Relaxed crystal structures

CdAl4Sb4S (Cm), relaxed in r2SCAN:
{"group": "Im", "cell": {"a": 21.723, "b": 4.341, "c": 6.036, "beta": 89.44}, "sites": [["Cd", "2a", 0, 0, 0], ["Al", "2a", 0.1883, 0, 0.025], ["Al", "2a", 0.3919, 0, 0.0101], ["Al", "2a", 0.5966, 0, 0.9785], ["Al", "2a", 0.793, 0, 0.022], ["S", "2a", 0.1035, 0, 0.268], ["Sb", "2a", 0.2903, 0, 0.2667], ["Sb", "2a", 0.4982, 0, 0.2212], ["Sb", "2a", 0.6889, 0, 0.2661], ["Sb", "2a", 0.8935, 0, 0.2617]]}

CdAl4Sb4Te (Cm), no spin, relaxed in r2SCAN:
{"group": "Im", "cell": {"a": 22.109, "b": 4.423, "c": 6.244, "beta": 90.03}, "sites": [["Cd", "2a", 0, 0, 0], ["Al", "2a", 0.2123, 0, 0.0202], ["Al", "2a", 0.4054, 0, 0.0135], ["Al", "2a", 0.6078, 0, 1.0298], ["Al", "2a", 0.806, 0, 0.0234], ["Te", "2a", 0.1124, 0, 0.27], ["Sb", "2a", 0.3082, 0, 0.2778], ["Sb", "2a", 0.5069, 0, 0.2399], ["Sb", "2a", 0.7065, 0, 0.2749], ["Sb", "2a", 0.9017, 0, 0.2769]]}
